Relaxed structures: amorphous SiO2/HfO2 with an oxide layer of 75% Ag and 25% Ba

Each slab has the added oxide between SiO2 below and HfO2 above. Learned potentials melted, quenched and relaxed it. DFT then relaxed only its middle, for up to 12 steps.

A slab (Ag6Ba2Hf24O101Si24), relaxed in r2SCAN:
157
Lattice="10.5 0 0 0 10.5 0 0 0 29" pbc="T T F"
O 4.412 6.795 5.484
O 7.144 5.593 5.585
O 6.762 8.245 5.623
O 9.366 8.758 5.632
O 7.743 0.365 5.818
O 1.712 7.989 5.814
O 1.966 5.513 6.02
Si 6.051 6.814 5.999
O 9.973 4.476 6.066
Si 2.872 6.86 6.204
Si 7.913 9.271 6.212
O 7.751 3.126 6.363
Si 8.308 4.665 6.389
O 5.55 1.588 6.493
Si 0.274 8.526 6.452
Si 7.18 1.645 6.693
Si 0.908 4.649 6.926
O 0.64 10.018 6.943
O 3.124 0.401 7.044
O 1.903 3.441 7.449
Si 4.538 0.977 7.611
O 5.881 6.712 7.611
O 10.245 7.582 7.652
O 8.402 5.485 7.786
O 3.268 7.054 7.782
Si 1.796 0.036 7.914
O 7.734 9.245 7.861
O 4.245 4.676 7.986
O 7.498 1.3 8.271
O 0.429 5.288 8.358
Si 4.544 6.226 8.369
Si 9.655 6.299 8.437
Si 3.195 3.532 8.461
O 5.365 10.351 8.462
O 4.045 2.17 8.569
O 1.057 1.199 8.809
Si 6.973 10.341 8.82
O 2.264 9.379 8.96
Ag 7.797 3.897 9.667
O 4.884 6.47 9.924
O 9.111 6.788 9.878
O 2.817 3.948 9.958
O 7.324 10.096 10.3
Si 0.552 1.115 10.363
Si 1.967 9.044 10.532
O 9.525 1.561 10.561
O 1.376 7.544 10.785
O 0.807 10.116 10.94
O 1.456 2.135 11.205
O 0.822 4.854 11.213
Si 1.925 3.654 11.276
O 3.363 9.314 11.293
O 7.131 6.105 11.417
Si 5.486 6.346 11.438
Si 8.541 6.981 11.414
O 7.519 2.868 11.521
Si 0.956 6.357 11.836
Si 7.328 9.857 11.886
Si 8.758 1.949 12.009
O 8.069 8.415 11.974
O 4.681 5.18 12.18
O 9.872 6.598 12.319
O 5.121 7.653 12.279
O 5.798 10.042 12.354
Si 4.468 9.12 12.464
O 8.197 0.491 12.593
O 2.708 3.739 12.684
O 2.197 6.273 12.897
O 9.721 2.513 13.143
Si 3.379 5.136 13.214
Ag 6.75 3.549 13.373
Ag 0.237 0.684 13.75
O 3.816 9.407 13.877
O 1.167 9.239 14.084
O 3.915 5.129 14.685
Ag 1.985 2.419 14.929
Si 2.547 9.405 14.938
Ba 9.277 5.053 15.222
O 6.581 4.062 15.323
Ag 5.221 7.587 15.519
Ag 10.056 8.983 15.473
O 2.559 0.326 15.739
O 1.108 4.266 15.691
O 7.39 7.351 15.671
O 2.904 8.182 15.94
Hf 4.903 4.359 16.31
Ba 7.499 0.819 16.799
O 3.475 3.021 16.881
O 8.933 9.149 17.229
O 8.815 2.926 17.413
O 3.33 5.806 17.442
Hf 1.868 4.262 17.506
O 0.711 6.124 17.506
O 6.072 9.246 17.469
O 0.949 2.338 17.646
O 5.961 2.866 17.567
O 5.907 5.642 17.587
O 8.548 5.846 17.642
Hf 7.509 7.717 17.597
O 1.138 9.414 17.646
Hf 2.051 0.719 17.734
Hf 2.12 7.548 17.764
Hf 7.499 4.216 18.18
O 3.776 0.631 18.664
O 9.018 0.684 19.011
O 3.69 7.876 18.978
Hf 9.991 2.453 19.101
Hf 5.094 9.465 19.149
Hf 10.047 9.457 19.073
Hf 4.801 2.464 19.154
Hf 4.662 5.936 19.18
Hf 9.991 5.999 19.178
O 3.656 4.118 19.281
O 8.908 7.759 19.304
O 0.876 4.264 19.41
O 6.172 7.62 19.538
O 1.022 0.651 19.574
O 6.098 0.731 19.613
O 8.858 4.192 19.635
O 0.977 7.633 19.569
O 6.138 4.201 19.703
O 10.287 2.44 21.232
O 10.285 5.939 21.232
O 10.285 9.44 21.232
O 5.033 2.442 21.256
O 5.032 5.941 21.254
O 5.032 9.44 21.255
O 2.315 2.434 21.441
O 7.56 2.443 21.439
O 2.314 5.936 21.438
O 7.559 5.94 21.44
O 2.315 9.436 21.441
O 7.557 9.441 21.442
Hf 1.2 0.685 21.72
Hf 6.445 0.692 21.737
Hf 1.2 4.185 21.717
Hf 6.445 4.191 21.738
Hf 1.2 7.686 21.717
Hf 6.445 7.69 21.737
Hf 3.78 2.434 22.839
Hf 9.037 2.44 22.819
Hf 3.779 5.935 22.836
Hf 9.037 5.939 22.819
Hf 3.78 9.435 22.838
Hf 9.036 9.439 22.819
O 5.075 0.689 23.211
O 10.328 0.69 23.187
O 5.075 4.189 23.213
O 10.331 4.187 23.187
O 5.075 7.686 23.212
O 10.329 7.69 23.186
O 2.632 0.684 23.259
O 7.889 0.693 23.254
O 2.632 4.185 23.254
O 7.89 4.192 23.255
O 2.632 7.684 23.255
O 7.89 7.689 23.253

A slab (Ag6Ba2Hf24O101Si24), relaxed in r2SCAN:
157
Lattice="10.5 0 0 0 10.5 0 0 0 29" pbc="T T F"
O 4.008 6.889 5.333
O 0.987 2.714 5.471
O 1.86 5.415 5.459
O 1.375 8.033 5.517
O 0.278 0.039 5.663
O 5.607 4.732 5.703
O 6.736 7.254 5.718
Si 2.464 6.873 5.93
O 9.162 8.438 5.871
Si 5.41 6.345 6.027
O 5.872 1.86 6.054
Si 0.933 4.253 6.092
O 9.908 4.815 6.198
Si 0.179 8.973 6.17
Si 1.073 1.298 6.322
O 6.916 9.828 6.316
O 2.594 0.757 6.544
Si 6.163 3.413 6.52
O 7.766 3.491 6.539
Si 7.649 8.38 6.508
Si 6.219 0.589 7.051
Si 8.824 4.387 7.338
O 2.664 7.051 7.55
O 1.383 4.031 7.622
O 5.21 6.527 7.626
O 4.829 0.07 7.747
O 0.377 8.959 7.768
O 0.527 1.597 7.852
Si 3.307 0.58 7.999
O 5.564 3.476 8.021
O 8.032 5.595 8.018
O 7.77 8.082 8.119
O 7.292 1.156 8.163
Si 3.836 6.4 8.477
O 3.392 2.081 8.621
Si 0.557 3.048 8.601
O 9.531 3.603 8.579
O 3.46 4.846 8.599
Si 4.21 3.451 8.885
O 2.446 10.055 8.961
Si 7.987 6.817 9.079
Si 0.982 9.421 9.193
Si 7.408 0.866 9.793
O 4.098 7.094 9.896
O 9.334 6.873 9.969
O 1.183 8.065 10.043
O 0.039 10.41 10.038
O 0.73 2.49 10.137
O 6.773 6.73 10.137
O 1.012 5.305 10.153
O 5.823 0.991 10.302
O 8.67 1.718 10.39
O 4.629 3.65 10.422
Si 0.357 6.78 10.508
O 7.502 9.948 10.704
Si 10.241 1.327 10.793
Si 5.393 7.13 10.873
Si 5.988 10.203 11.383
O 5.404 8.65 11.464
Si 4.386 4.384 11.818
Si 1.219 4.976 11.804
O 5.199 5.862 11.933
O 2.857 4.92 12.059
O 0.588 6.529 12.121
O 10.424 1.119 12.372
O 0.404 3.873 12.502
O 5.455 0.417 12.729
O 4.863 3.285 12.859
Ba 8.524 4.157 13.039
Si 5.543 1.899 13.515
O 7.084 2.205 13.688
Ag 3.439 6.361 13.764
Si 10.266 0.935 14.015
O 9.308 10.155 14.272
O 9.77 2.334 14.701
Ag 0.131 8.514 14.814
O 1.157 0.808 14.896
O 4.694 1.746 14.875
Ag 7.941 8.822 15.316
O 8.556 4.714 15.441
O 2.268 3.932 15.454
O 0.407 6.581 15.567
O 3.668 6.752 15.796
O 5.507 4.364 15.861
Ba 7.523 2.441 16.212
Hf 0.76 2.591 16.201
Hf 4 3.009 16.267
O 7.227 6.974 16.27
Hf 2.006 5.751 16.466
Hf 9.136 6.099 16.567
Ag 1.846 10.073 16.621
Hf 5.411 6.144 16.8
O 2.39 1.931 17.163
O 0.396 4.446 17.206
O 3.655 4.843 17.544
O 9.917 1.791 17.568
O 5.157 1.976 17.616
O 9.562 8.08 17.644
O 5.018 8.012 17.841
Ag 7.263 8.787 18.109
O 1.53 6.532 18.325
O 8.775 5.266 18.427
O 2.132 9.143 18.63
O 7.459 0.438 18.74
O 5.988 5.337 18.68
Hf 0.285 8.327 19.087
Hf 0.396 4.905 19.207
Hf 5.797 1.446 19.325
Hf 9.151 1.394 19.33
Hf 3.906 8.543 19.317
O 7.425 2.795 19.389
Ag 2.373 1.562 19.456
Hf 3.853 4.819 19.519
O 2.072 3.969 19.55
Hf 7.499 4.684 19.744
O 10.114 10.177 19.902
O 9.908 3.252 20.027
O 4.796 10.243 19.952
O 4.867 3.187 20.079
O 4.262 6.714 20.091
O 10.224 6.673 20.091
O 8.606 1.447 21.65
O 8.61 4.949 21.647
O 8.606 8.457 21.647
O 3.356 1.444 21.661
O 3.356 4.943 21.661
O 3.352 8.451 21.662
O 0.638 4.945 21.849
O 5.884 4.948 21.848
O 5.882 8.448 21.849
O 0.638 1.448 21.853
O 5.884 1.445 21.855
O 0.635 8.449 21.854
Hf 4.77 3.196 22.141
Hf 10.023 3.196 22.132
Hf 4.769 6.697 22.142
Hf 10.025 6.697 22.131
Hf 4.767 10.197 22.145
Hf 10.021 10.2 22.135
Hf 2.107 1.444 23.247
Hf 7.361 1.446 23.238
Hf 2.106 4.942 23.245
Hf 7.36 4.948 23.232
Hf 2.105 8.446 23.248
Hf 7.359 8.448 23.233
O 3.404 3.192 23.617
O 8.654 3.198 23.603
O 3.404 6.695 23.618
O 8.657 6.7 23.6
O 3.403 10.196 23.623
O 8.655 10.2 23.61
O 0.959 3.197 23.668
O 6.215 3.2 23.663
O 0.962 6.694 23.663
O 6.215 6.699 23.661
O 0.96 10.198 23.668
O 6.213 10.195 23.666

A slab (Ag6Ba2Hf24O101Si24), relaxed in r2SCAN:
157
Lattice="10.5 0 0 0 10.5 0 0 0 29" pbc="T T F"
O 7.545 0.778 5.29
O 10.329 0.141 5.406
O 1.851 8.677 5.518
O 4.796 1.503 5.634
O 2.401 5.958 5.736
O 2.276 0.732 5.784
O 6.737 3.185 5.802
Si 8.825 0.057 6.019
Si 6.364 1.635 6.047
O 4.416 7.71 6.019
O 8.548 8.969 6.013
Si 1.202 10.078 6.111
O 6.147 5.694 6.214
Si 2.773 7.508 6.171
O 2.776 3.269 6.294
Si 3.366 1.736 6.401
Si 2.027 4.667 6.704
O 0.393 4.509 6.75
Si 6.69 4.343 6.915
O 9.346 6.672 6.955
Si 5.548 6.995 6.976
Si 8.456 7.984 7.279
O 8.212 4.478 7.457
O 6.854 7.806 7.487
O 8.913 0.657 7.551
O 6.475 1.238 7.629
Si 9.656 5.201 7.566
O 0.888 9.844 7.702
O 2.497 7.604 7.771
O 3.584 1.217 7.917
O 5.593 3.934 8.057
O 2.55 5.073 8.192
O 4.798 6.534 8.336
Si 7.773 1.135 8.613
O 9.142 8.653 8.584
Si 3.217 6.475 8.682
Si 0.05 9.358 9.004
O 10.115 5.268 9.113
O 8.286 2.514 9.28
Si 3.721 1.382 9.495
Si 5.338 3.752 9.659
O 7.317 0.171 9.812
O 5.113 2.15 9.883
O 0.841 8.24 9.92
O 2.481 2.276 10.048
O 10.226 0.023 10.098
O 3.167 6.869 10.218
O 3.991 4.366 10.324
O 3.76 10.486 10.286
O 6.675 4.245 10.436
Si 7.926 3.244 10.687
Si 10.351 5.025 10.679
Si 2.689 3.585 10.979
O 1.35 4.491 10.969
O 9.231 4 11.259
Si 7.223 0.504 11.399
O 10.123 6.431 11.436
Si 0.617 7.712 11.45
O 7.472 2.088 11.716
Si 10.036 10.427 11.736
Si 3.443 7.17 11.783
Si 4.271 10.208 11.806
O 5.832 0.032 11.989
O 4.066 8.647 12.032
O 8.441 10.242 12.108
O 1.896 7.237 12.322
O 0.045 8.959 12.29
O 0.266 1.049 12.542
O 2.983 3.182 12.517
O 4.301 6.154 12.632
O 3.468 0.577 12.905
Si 3.322 2.025 13.669
Ag 9.738 2.574 13.732
Ag 5.749 7.423 13.854
O 4.649 2.549 14.408
Ba 3.078 5.245 14.628
Ag 7.864 0.719 14.712
O 2.114 1.931 14.706
O 6.509 9.48 14.78
Ba 0.991 9.917 14.861
Ag 8.214 8.31 15.081
O 7.64 2.953 15.185
O 5.585 4.987 15.556
O 2.366 7.561 15.553
O 9.821 1.358 15.768
Hf 5.909 2.962 15.944
O 9.855 7.428 15.851
Ag 9.435 3.85 16.143
O 5.087 7.67 16.16
Hf 5.974 9.6 16.681
Ag 2.08 2.181 16.807
O 5.373 1.089 16.956
Hf 6.007 6.142 17.127
Hf 3.175 7.697 17.218
O 0.514 4.959 17.35
O 3.963 9.55 17.535
O 0.54 10.185 17.458
O 7.848 10.319 17.486
O 8.016 5.723 17.589
Hf 9.955 6.685 17.587
Hf 9.562 1.122 17.684
O 5.967 3.904 17.837
O 4.043 5.896 17.785
O 6.58 8.095 18.099
O 1.406 7.617 18.301
O 8.472 2.695 18.433
O 0.653 2.259 18.491
O 3.688 2.538 18.689
Hf 4.221 0.61 18.818
O 9.403 8.072 18.977
Hf 7.715 4.319 19.099
Hf 0.707 4.061 19.161
Hf 4.265 4.355 19.165
Hf 0.725 9.314 19.177
Hf 7.766 9.268 19.206
O 9.482 0.04 19.646
O 5.976 0.055 19.635
O 9.542 5.16 19.649
O 2.444 10.45 19.649
O 2.411 4.992 19.668
O 5.987 5.364 19.729
O 0.717 4.028 21.324
O 4.218 4.027 21.321
O 7.721 4.029 21.319
O 0.71 9.279 21.316
O 4.219 9.277 21.316
O 7.729 9.279 21.316
O 0.717 1.306 21.511
O 4.218 1.303 21.512
O 7.72 1.306 21.508
O 0.716 6.553 21.512
O 4.217 6.552 21.513
O 7.718 6.555 21.508
Hf 2.466 0.192 21.8
Hf 5.971 0.19 21.798
Hf 9.468 0.187 21.802
Hf 2.465 5.438 21.806
Hf 5.968 5.439 21.803
Hf 9.466 5.437 21.804
Hf 0.717 2.772 22.906
Hf 4.219 2.774 22.903
Hf 7.72 2.773 22.902
Hf 0.715 8.026 22.901
Hf 4.218 8.025 22.9
Hf 7.72 8.025 22.899
O 2.468 1.626 23.327
O 5.969 1.625 23.326
O 9.468 1.622 23.329
O 2.468 4.068 23.279
O 5.97 4.067 23.274
O 9.464 4.065 23.278
O 2.466 6.878 23.328
O 5.968 6.877 23.327
O 9.465 6.873 23.328
O 2.464 9.318 23.268
O 5.97 9.318 23.268
O 9.469 9.316 23.279

A slab (Ag6Ba2Hf24O101Si24), relaxed in r2SCAN:
157
Lattice="10.5 0 0 0 10.5 0 0 0 29" pbc="T T F"
O 6.318 6.711 5.33
O 3.939 5.173 5.353
O 8.316 8.392 5.509
O 1.421 1.264 5.584
O 1.202 4.577 5.649
O 9.181 1.003 5.651
O 3.978 0.631 5.785
O 8.992 4.563 5.847
O 5.67 9.144 5.817
O 0.269 9.429 5.785
O 10.44 6.802 5.857
O 6.534 1.057 6.009
Si 5.37 5.598 6.022
Si 6.825 8.054 6.092
Si 0.126 0.5 6.168
O 6.305 4.277 6.179
Si 2.709 4.539 6.241
Si 9.786 8.22 6.215
Si 10.389 5.257 6.33
Si 5.329 0.082 6.46
Si 2.78 1.459 6.454
O 3.137 3.019 6.538
Si 7.97 1.132 6.732
Si 7.769 4.099 6.837
O 8.038 2.604 7.367
O 4.993 6.322 7.423
O 2.613 5.385 7.625
O 7.034 8.044 7.721
O 0.086 0.824 7.78
O 9.595 8.329 7.831
O 8.042 10.459 7.844
O 2.591 0.856 7.954
O 10.423 5.112 7.964
O 5.168 0.045 8.083
O 7.86 4.992 8.187
Si 8.206 8.943 8.409
Si 3.793 6.082 8.466
Si 1.27 0.757 8.881
Si 9.235 4.966 9.056
O 3.224 7.383 9.208
O 4.395 5.086 9.615
Si 4.95 0.085 9.687
O 1.131 9.859 9.676
O 1.422 1.927 10.023
O 9.47 3.704 10.029
O 9.127 6.262 10.048
O 8.209 9.008 10.003
O 6.345 0.682 10.235
O 3.791 1.032 10.274
O 4.644 9.144 10.393
Si 3.595 7.941 10.69
O 6.615 6.032 10.774
Si 5.118 5.487 11.009
Si 2.545 1.558 11.172
Si 8.12 6.2 11.323
Si 1.185 9.56 11.273
O 2.227 8.342 11.467
O 7.934 2.335 11.558
Si 9.132 3.435 11.613
O 4.282 6.772 11.585
Si 8.578 9.064 11.571
Si 6.915 1.121 11.666
O 10.175 9.32 11.814
O 1.832 0.351 12.024
O 5.199 4.228 11.997
O 3.171 2.621 12.197
O 8.501 4.875 12.185
O 8.226 7.592 12.171
O 7.718 10.287 12.256
O 10.318 2.915 12.537
O 5.687 1.63 12.616
Si 4.653 2.931 12.835
Ag 9.948 0.872 13.747
O 4.677 3.224 14.389
Ag 9.582 3.438 14.519
Ag 3.546 4.895 15.152
Ag 8.987 8.963 15.293
Ba 6.693 5.688 15.46
Ag 3.173 8.692 15.465
Ba 6.618 1.59 15.571
O 9.072 0.467 15.861
O 3.973 6.84 15.894
Ag 0.812 0.354 16.021
O 8.208 3.629 16.013
O 8.596 7.07 15.977
O 2.936 0.132 16.087
O 7.585 1.806 17.844
O 4.929 1.966 17.762
O 4.986 5.241 17.841
O 2.432 5.259 17.81
O 10.102 5.387 17.844
O 7.597 5.451 17.837
O 7.514 9.041 17.753
O 10.113 1.95 17.886
O 2.388 2.087 17.897
Hf 3.75 6.94 17.928
O 4.59 8.928 17.914
O 10.119 8.937 17.853
Hf 3.6 0.347 17.965
Hf 8.782 3.668 18.009
Hf 8.792 7.163 17.972
Hf 8.81 0.162 18.146
Hf 3.551 3.659 18.367
O 2.066 7.394 18.998
O 2.047 10.482 19.193
Hf 0.937 5.428 19.304
Hf 6.168 8.946 19.321
Hf 6.251 1.877 19.409
Hf 0.938 1.966 19.367
Hf 6.301 5.427 19.412
Hf 0.82 8.892 19.436
O 7.378 3.64 19.546
O 7.34 7.237 19.523
O 7.366 0.137 19.674
O 4.818 0.241 19.791
O 10.072 0.193 19.836
O 2.11 3.709 19.776
O 10.108 3.68 19.792
O 4.815 7.06 19.76
O 10.11 7.134 19.825
O 4.862 3.619 19.892
O 0.735 1.904 21.5
O 5.986 1.905 21.502
O 0.736 5.413 21.498
O 5.986 5.41 21.502
O 0.737 8.911 21.499
O 5.986 8.911 21.502
O 3.458 1.914 21.696
O 8.708 1.915 21.696
O 3.459 5.413 21.697
O 8.707 5.414 21.694
O 3.458 8.913 21.695
O 8.71 8.912 21.695
Hf 4.574 0.163 21.985
Hf 9.824 0.164 21.983
Hf 4.573 3.664 21.988
Hf 9.821 3.665 21.985
Hf 4.573 7.165 21.985
Hf 9.824 7.163 21.983
Hf 1.988 1.911 23.084
Hf 7.238 1.911 23.086
Hf 1.987 5.412 23.084
Hf 7.238 5.413 23.086
Hf 1.988 8.912 23.084
Hf 7.24 8.912 23.085
O 0.694 0.163 23.456
O 3.135 0.163 23.509
O 5.946 0.164 23.458
O 8.386 0.162 23.508
O 0.695 3.665 23.454
O 3.135 3.662 23.512
O 5.945 3.662 23.46
O 8.386 3.664 23.512
O 0.694 7.165 23.456
O 3.135 7.162 23.51
O 5.945 7.167 23.458
O 8.387 7.161 23.51

A slab (Ag6Ba2Hf24O101Si24), relaxed in r2SCAN:
157
Lattice="10.5 0 0 0 10.5 0 0 0 29" pbc="T T F"
O 1.486 5.811 5.327
O 1.448 0.438 5.621
O 2.027 2.975 5.583
O 0.643 8.482 5.684
O 9.312 0.175 6.002
O 3.98 1.221 5.998
Si 1.259 4.335 6.04
O 10.128 4.132 6.08
O 6.756 0.891 6.164
Si 1.515 7.2 6.236
O 5.111 9.277 6.245
Si 0.287 9.986 6.243
Si 2.407 1.551 6.317
O 3.102 7.544 6.45
Si 5.26 0.381 6.569
Si 8.188 0.898 6.976
Si 4.492 8.036 7.128
O 8.543 2.497 7.303
Si 9.067 4.085 7.335
O 7.865 5.227 7.257
O 5.612 6.841 7.323
O 1.867 4.511 7.544
O 0.76 6.857 7.642
O 2.063 1.444 7.947
O 0.387 9.993 7.866
Si 6.961 6.324 8.122
O 5.217 0.581 8.17
O 8.077 10.421 8.321
Si 0.943 5.465 8.463
O 10.018 4.666 8.586
O 7.754 7.709 8.555
O 4.125 8.691 8.585
Si 0.948 0.635 8.867
Ag 3.109 2.839 9.217
Si 7.756 9.165 9.294
Si 4.861 9.972 9.278
O 10.413 1.775 9.396
O 6.57 5.409 9.427
O 8.16 3.176 9.831
O 1.618 5.82 9.866
O 6.251 9.354 9.892
O 1.527 10.356 10.114
O 4.107 0.207 10.454
O 3.746 4.19 10.548
Si 7.189 4.32 10.491
O 8.783 9.188 10.523
Si 9.415 2.399 10.552
O 6.137 3.436 11.32
O 1.821 8.051 11.311
Si 1.455 6.467 11.36
O 8.882 1.168 11.461
O 10.111 3.544 11.472
O 8.049 5.227 11.523
Si 1.517 9.618 11.567
O 10.392 6.244 11.697
Si 4.555 3.593 11.751
Si 9.042 10.084 11.906
Si 4.074 0.483 12.086
Si 9.542 4.942 12.162
O 4.123 2.104 12.297
O 0.099 9.821 12.288
O 2.3 5.755 12.514
O 2.591 10.4 12.486
Ba 6.312 7.876 12.734
O 5.228 10.261 12.861
O 4.613 4.643 12.99
O 8.066 9.622 13.046
Si 3.525 5.704 13.601
O 9.448 4.86 13.723
O 4.157 7.151 13.767
Ba 6.479 1.619 14.361
Ag 1.015 1.2 14.822
O 3.026 5.081 15.009
O 9.222 0.577 15.18
Ag 8.628 8.845 15.295
Ag 0.838 7.969 15.413
O 4.302 2.704 15.508
Ag 3.653 0.451 15.699
O 8.539 3.052 15.695
Hf 9.129 5.074 15.71
O 7.704 6.407 15.746
Ag 4.454 8.204 15.662
Si 3.144 3.71 15.9
O 1.682 2.997 16.043
O 5.911 10.223 16.004
O 1.616 9.803 16.068
O 0.41 5.999 16.157
Si 9.021 1.65 16.349
O 10.234 1.881 17.427
O 7.981 0.979 17.498
O 3.077 4.369 17.493
O 5.654 4.908 17.532
O 3.043 7.955 17.631
O 8.257 8.317 17.637
O 8.55 4.856 17.657
Hf 1.765 6.248 17.732
O 5.721 7.923 17.664
Hf 6.74 9.76 17.698
Hf 6.976 6.27 17.837
O 2.574 1.034 18
Hf 1.71 9.583 18.049
Hf 1.489 2.844 18.178
O 0.602 7.688 18.502
O 0.703 4.779 18.568
O -0.001 10.076 19.004
O 5.297 2.669 19.136
Hf 4.523 4.528 19.145
O 5.288 10.026 19.05
Hf 9.213 1.196 19.256
Hf 4.352 7.929 19.265
Hf 9.352 8.301 19.284
Hf 4.112 1.169 19.361
Hf 9.392 4.391 19.381
O 2.969 6.256 19.561
O 5.579 6.309 19.615
O 0.118 2.648 19.68
O 8.388 6.391 19.668
O 8.044 9.905 19.742
O 2.841 2.919 19.761
O 8.097 2.869 19.765
O 2.876 9.642 19.765
O 4.038 1.085 21.409
O 9.285 1.094 21.397
O 4.042 4.587 21.406
O 9.287 4.592 21.4
O 4.042 8.08 21.412
O 9.289 8.089 21.401
O 1.511 1.08 21.593
O 6.757 1.095 21.601
O 1.511 4.58 21.595
O 6.76 4.597 21.605
O 1.516 8.079 21.6
O 6.76 8.092 21.604
Hf 2.628 2.832 21.886
Hf 7.873 2.844 21.885
Hf 2.63 6.328 21.89
Hf 7.875 6.343 21.89
Hf 2.628 9.831 21.891
Hf 7.872 9.844 21.884
Hf 0.038 1.082 22.981
Hf 5.289 1.09 22.994
Hf 0.039 4.58 22.984
Hf 5.289 4.59 22.996
Hf 0.04 8.081 22.985
Hf 5.291 8.087 22.998
O 1.187 2.829 23.407
O 3.995 2.839 23.363
O 6.438 2.841 23.416
O 9.245 2.84 23.357
O 1.184 6.327 23.408
O 3.992 6.332 23.371
O 6.437 6.343 23.422
O 9.243 6.338 23.363
O 1.183 9.83 23.408
O 3.992 9.837 23.37
O 6.435 9.841 23.413
O 9.242 9.844 23.355

A slab (Ag6Ba2Hf24O101Si24), relaxed in r2SCAN:
157
Lattice="10.5 0 0 0 10.5 0 0 0 29" pbc="T T F"
O 1.109 0.936 5.343
O 3.78 10.468 5.265
O 6.567 9.819 5.523
O 9.047 0.356 5.554
O 8.426 7.992 5.682
Si 2.573 0.771 6.024
Si 8.095 9.594 6.056
Si 10.237 1.318 6.178
O 10.096 2.97 6.189
O 6.473 6.124 6.18
Si 5.128 10.182 6.189
O 3.135 2.263 6.363
O 8.878 5.301 6.427
Si 7.968 6.648 6.537
O 5.051 3.951 6.708
O 5.435 1.147 6.87
O 4.681 8.892 7.074
Si 4.541 2.48 7.159
Si 9.962 4.317 7.151
Si 5.628 5.337 7.331
O 0.673 5.413 7.43
O 2.347 10.496 7.46
O 10.433 0.871 7.733
O 8.275 9.634 7.668
O 2.32 7.533 7.849
O 4.578 6.407 7.939
O 7.896 7.128 8.106
Si 3.906 7.888 8.087
Si 0.96 6.769 8.324
O 10.276 7.886 8.312
O 6.603 4.826 8.529
Si 1.273 0.52 8.564
O 9.624 3.639 8.597
Si 8.754 8.41 8.62
O 4.354 2.448 8.765
O 1.99 1.67 9.454
O 4.086 8.335 9.618
O 0.668 10.124 9.803
Si 3.259 2.582 9.902
O 2.681 4.089 9.918
O 1.23 6.297 9.87
Si 6.648 5.165 10.121
Si 9.318 3.932 10.161
O 8.426 8.624 10.167
O 8.257 5.13 10.455
O 5.958 6.571 10.469
O 8.688 2.557 10.712
Si 1.616 4.98 10.769
Si 5.061 7.901 10.846
O 0.196 4.182 10.943
O 5.957 3.988 10.991
O 4.05 2.178 11.274
O 6.035 9.103 11.272
Si 0.311 10.305 11.378
O 9.025 0.237 11.606
Si 8.675 9.03 11.702
O 10.324 8.816 11.87
Si 8.291 1.742 12.021
Si 5.424 2.812 11.989
O 6.686 1.72 12.135
O 2.217 5.202 12.228
O 1.228 0.615 12.33
O 4.268 7.638 12.251
Ag 1.327 7.285 12.688
Ag 1.946 2.824 12.95
O 7.923 8.563 12.991
O 9.099 2.245 13.311
Hf 5.831 8.641 13.305
O 5.013 3.392 13.417
Ag 2.672 10.147 13.785
O 4.895 10.123 14.191
Ba 3.8 5.722 14.302
O 5.949 7.065 14.403
O 0.489 6.613 14.607
Ag 4.154 1.986 14.821
Si 9.501 2.409 14.906
O 0.652 2.756 14.917
Ba 8.269 6.205 14.995
O 8.668 3.599 15.526
O 0.791 9.684 15.524
O 9.247 0.934 15.572
O 9.013 8.616 15.98
Ag 5.932 9.97 16
Hf 0.886 7.715 16.077
Si 9.83 10.036 16.139
Si 1.566 2.936 16.312
O 2.832 7.592 16.345
O 2.626 1.679 16.435
O 2.541 4.25 16.395
O 0.421 2.889 17.461
O 10.348 6.873 17.622
Ag 8.501 3.982 17.68
O 7.015 9.496 17.682
O 7.591 6.492 17.751
O 9.926 9.964 17.793
O 4.955 2.829 17.891
O 4.889 6.26 17.878
O 4.305 9.868 18.05
Hf 8.491 8.173 18.116
Hf 3.711 4.557 18.191
Hf 3.547 7.881 18.241
Hf 3.548 1.271 18.28
O 2.47 6.021 18.84
O 1.791 8.435 19.029
O 1.826 0.808 19.115
O 2.607 3.136 19.075
Hf 6.295 6.262 19.406
Hf 0.652 6.48 19.433
Hf 6.053 9.858 19.438
O 7.133 1.069 19.457
Hf 0.682 2.735 19.459
O 7.317 4.436 19.453
Hf 0.482 9.935 19.519
Hf 6.201 2.771 19.564
O 10.379 4.621 19.832
O 7.241 8.119 19.754
O 4.715 8.034 19.93
O 9.88 8.116 19.916
O 4.657 1.137 19.994
O 9.985 1.184 20.018
O 4.8 4.623 19.96
O 0.674 2.859 21.614
O 5.927 2.859 21.619
O 0.677 6.355 21.612
O 5.926 6.361 21.62
O 0.676 9.856 21.613
O 5.929 9.856 21.618
O 3.401 2.862 21.816
O 8.647 2.86 21.807
O 3.399 6.363 21.814
O 8.649 6.363 21.807
O 3.399 9.864 21.816
O 8.651 9.86 21.808
Hf 4.515 1.112 22.107
Hf 9.764 1.112 22.095
Hf 4.515 4.613 22.104
Hf 9.764 4.611 22.093
Hf 4.513 8.114 22.106
Hf 9.765 8.111 22.094
Hf 1.928 2.86 23.2
Hf 7.181 2.859 23.201
Hf 1.927 6.359 23.2
Hf 7.182 6.361 23.201
Hf 1.926 9.86 23.201
Hf 7.183 9.857 23.201
O 0.635 1.11 23.569
O 3.075 1.112 23.631
O 5.889 1.11 23.576
O 8.33 1.11 23.623
O 0.634 4.611 23.568
O 3.076 4.611 23.628
O 5.888 4.613 23.576
O 8.328 4.611 23.62
O 0.634 8.111 23.569
O 3.073 8.111 23.629
O 5.887 8.116 23.576
O 8.331 8.109 23.624
